Relaxed crystal structures

Sr4CdO5 (I4/m), relaxed in r2SCANh:
{"group": "I4/m", "cell": {"a": 7.973, "c": 5.087}, "sites": [["Sr", "8h", 0.2039, 0.3989, 0], ["Cd", "2a", 0, 0, 0], ["O", "2b", 0, 0, 0.5], ["O", "8h", 0.0953, 0.7084, 0]]}

SrHfO3 (Pnma), relaxed in r2SCANh:
{"group": "Pbnm", "cell": {"a": 5.759, "b": 5.788, "c": 8.154}, "sites": [["Sr", "4c", 0.0053, 0.5264, 0.25], ["Hf", "4a", 0, 0, 0], ["O", "4c", 0.9311, 0.9845, 0.25], ["O", "8d", 0.217, 0.2829, 0.0363]]}

Sr2Lu2O5 (Cmcm), relaxed in r2SCANh:
{"group": "Cmcm", "cell": {"a": 3.307, "b": 11.513, "c": 13.998}, "sites": [["Sr", "4a", 0, 0, 0], ["Sr", "4c", 0, 0.513, 0.25], ["Lu", "8f", 0, 0.2629, 0.1149], ["O", "4c", 0, 0.172, 0.25], ["O", "8f", 0, 0.3457, 0.5492], ["O", "8f", 0, 0.1123, 0.6441]]}

Sr3Lu4O9 (C2/m), relaxed in r2SCANh:
{"group": "C2/m", "cell": {"a": 24.918, "b": 3.318, "c": 11.634, "beta": 105.91}, "sites": [["Sr", "2b", 0, 0.5, 0], ["Sr", "2c", 0, 0, 0.5], ["Sr", "4i", 0.352, 0, 0.3994], ["Sr", "4i", 0.8524, 0, 0.9162], ["Lu", "4i", 0.7822, 0, 0.1291], ["Lu", "4i", 0.7838, 0, 0.6303], ["Lu", "4i", 0.4296, 0, 0.6957], ["Lu", "4i", 0.9388, 0, 0.2024], ["O", "4i", 0.2997, 0, 0.0084], ["O", "4i", 0.7786, 0, 0.4381], ["O", "4i", 0.2519, 0, 0.2174], ["O", "4i", 0.8655, 0, 0.2564], ["O", "4i", 0.3441, 0, 0.7205], ["O", "4i", 0.9112, 0, 0.5628], ["O", "4i", 0.4192, 0, 0.0694], ["O", "4i", 0.9642, 0, 0.8296], ["O", "4i", 0.4806, 0, 0.3307]]}

Sr5Lu8O17 (C2/m), relaxed in r2SCANh:
{"group": "C2/m", "cell": {"a": 44.375, "b": 3.324, "c": 11.673, "beta": 98.93}, "sites": [["Sr", "2b", 0, 0.5, 0], ["Sr", "2c", 0, 0, 0.5], ["Sr", "4i", 0.4198, 0, 0.4373], ["Sr", "4i", 0.9192, 0, 0.9559], ["Sr", "4i", 0.3074, 0, 0.1847], ["Sr", "4i", 0.8064, 0, 0.6828], ["Lu", "4i", 0.8808, 0, 0.1866], ["Lu", "4i", 0.8819, 0, 0.6894], ["Lu", "4i", 0.4616, 0, 0.7145], ["Lu", "4i", 0.9666, 0, 0.2179], ["Lu", "4i", 0.3455, 0, 0.9462], ["Lu", "4i", 0.7676, 0, 0.4013], ["Lu", "4i", 0.3465, 0, 0.4466], ["Lu", "4i", 0.767, 0, 0.8979], ["O", "4i", 0.3899, 0, 0.0604], ["O", "4i", 0.8807, 0, 0.5008], ["O", "4i", 0.3659, 0, 0.2843], ["O", "4i", 0.9263, 0, 0.2897], ["O", "4i", 0.4149, 0, 0.7645], ["O", "4i", 0.9519, 0, 0.5872], ["O", "4i", 0.4557, 0, 0.0901], ["O", "4i", 0.9808, 0, 0.8388], ["O", "4i", 0.4891, 0, 0.3357], ["O", "4i", 0.2977, 0, 0.8545], ["O", "4i", 0.8157, 0, 0.3719], ["O", "4i", 0.2781, 0, 0.5379], ["O", "4i", 0.8347, 0, 0.0683], ["O", "4i", 0.2542, 0, 0.2856], ["O", "4i", 0.8613, 0, 0.849], ["O", "4i", 0.3479, 0, 0.6368], ["O", "4i", 0.7669, 0, 0.0866]]}

Sr2Lu2O5 (P21/m), relaxed in r2SCAN:
{"group": "P2_1/m", "cell": {"a": 6.704, "b": 3.341, "c": 11.93, "beta": 90.84}, "sites": [["Sr", "2e", 0.3718, 0.25, 0.6325], ["Sr", "2e", 0.3824, 0.75, 0.1232], ["Lu", "2e", 0.097, 0.75, 0.8782], ["Lu", "2e", 0.1213, 0.75, 0.3961], ["O", "2e", 0.1951, 0.25, 0.0009], ["O", "2e", 0.1032, 0.75, 0.5825], ["O", "2e", -0.0524, 0.25, 0.7878], ["O", "2e", 0.385, 0.75, 0.8038], ["O", "2e", 0.34, 0.25, 0.4053]]}

Sr4Lu6O13 (P21/m), relaxed in r2SCANh:
{"group": "P2_1/m", "cell": {"a": 16.638, "b": 3.336, "c": 11.79, "beta": 90.31}, "sites": [["Sr", "2e", 0.4458, 0.25, 0.6326], ["Sr", "2e", 0.4474, 0.75, 0.1301], ["Sr", "2e", 0.15, 0.25, 0.8513], ["Sr", "2e", 0.1461, 0.75, 0.3508], ["Lu", "2e", 0.3439, 0.75, 0.8758], ["Lu", "2e", 0.3427, 0.75, 0.3954], ["Lu", "2e", 0.2576, 0.25, 0.1057], ["Lu", "2e", 0.2464, 0.25, 0.6102], ["Lu", "2e", 0.0437, 0.75, 0.6108], ["Lu", "2e", 0.0477, 0.75, 0.1105], ["O", "2e", 0.3787, 0.25, 0.0059], ["O", "2e", 0.3351, 0.75, 0.5803], ["O", "2e", 0.2954, 0.25, 0.7825], ["O", "2e", 0.46, 0.75, 0.7996], ["O", "2e", 0.4309, 0.25, 0.4026], ["O", "2e", 0.1311, 0.25, 0.1679], ["O", "2e", 0.1673, 0.75, 0.6718], ["O", "2e", 0.074, 0.25, 0.4838], ["O", "2e", 0.2269, 0.75, 0.9837], ["O", "2e", 0.0043, 0.25, 0.7167], ["O", "2e", 0.3066, 0.75, 0.2109], ["O", "2e", 0.2498, 0.25, 0.4199], ["O", "2e", 0.0427, 0.75, 0.923]]}

SrYb2O3 (P-3m1), relaxed in r2SCANh:
{"group": "P-3m1", "cell": {"a": 3.473, "c": 8.555}, "sites": [["Sr", "1a", 0, 0, 0], ["Yb", "2d", "1/3", "2/3", 0.339], ["O", "1b", 0, 0, 0.5], ["O", "2d", "1/3", "2/3", 0.8181]]}

Sr4Lu6O13 (C2/m), relaxed in r2SCANh:
{"group": "C2/m", "cell": {"a": 35.657, "b": 3.333, "c": 11.738, "beta": 109.45}, "sites": [["Sr", "4i", 0.4689, 0, 0.879], ["Sr", "4i", 0.9719, 0, 0.3489], ["Sr", "4i", 0.3243, 0, 0.9242], ["Sr", "4i", 0.823, 0, 0.4243], ["Lu", "4i", 0.9191, 0, 0.0595], ["Lu", "4i", 0.9215, 0, 0.5589], ["Lu", "4i", 0.3748, 0, 0.2366], ["Lu", "4i", 0.3746, 0, 0.7332], ["Lu", "4i", 0.7726, 0, 0.6324], ["Lu", "4i", 0.7727, 0, 0.1344], ["O", "4i", 0.4326, 0, 0.2065], ["O", "4i", 0.9197, 0, 0.7445], ["O", "4i", 0.4, 0, 0.933], ["O", "4i", 0.9791, 0, 0.0798], ["O", "4i", 0.4667, 0, 0.573], ["O", "4i", 0.3124, 0, 0.2378], ["O", "4i", 0.8352, 0, 0.7518], ["O", "4i", 0.2865, 0, 0.5169], ["O", "4i", 0.8593, 0, 0.0949], ["O", "4i", 0.2551, 0, 0.7224], ["O", "4i", 0.8971, 0, 0.3622], ["O", "4i", 0.3763, 0, 0.5463], ["O", "4i", 0.7715, 0, 0.9449]]}

Sr4Lu6O13 (P21/m), relaxed in r2SCANh:
{"group": "P2_1/m", "cell": {"a": 18.119, "b": 3.355, "c": 11.712, "beta": 108.7}, "sites": [["Sr", "2e", 0.4263, 0.25, 0.5392], ["Sr", "2e", 0.4293, 0.75, 0.0662], ["Sr", "2e", 0.1451, 0.25, 0.2221], ["Sr", "2e", 0.1435, 0.75, 0.7194], ["Lu", "2e", 0.3305, 0.75, 0.2709], ["Lu", "2e", 0.3361, 0.75, 0.78], ["Lu", "2e", 0.2425, 0.25, 0.0077], ["Lu", "2e", 0.2451, 0.25, 0.5121], ["Lu", "2e", 0.0444, 0.75, 0.4125], ["Lu", "2e", 0.0444, 0.75, 0.9102], ["O", "2e", 0.3608, 0.25, 0.1512], ["O", "2e", 0.3344, 0.75, 0.5922], ["O", "2e", 0.2891, 0.25, 0.3549], ["O", "2e", 0.4388, 0.75, 0.4009], ["O", "2e", 0.4203, 0.25, 0.8802], ["O", "2e", 0.1213, 0.25, 0.884], ["O", "2e", 0.1677, 0.75, 0.42], ["O", "2e", 0.0713, 0.25, 0.556], ["O", "2e", 0.213, 0.75, 0.1181], ["O", "2e", 0.0113, 0.25, 0.2883], ["O", "2e", 0.2823, 0.75, 0.9227], ["O", "2e", 0.2492, 0.25, 0.7028], ["O", "2e", 0.0419, 0.75, 0.0975]]}
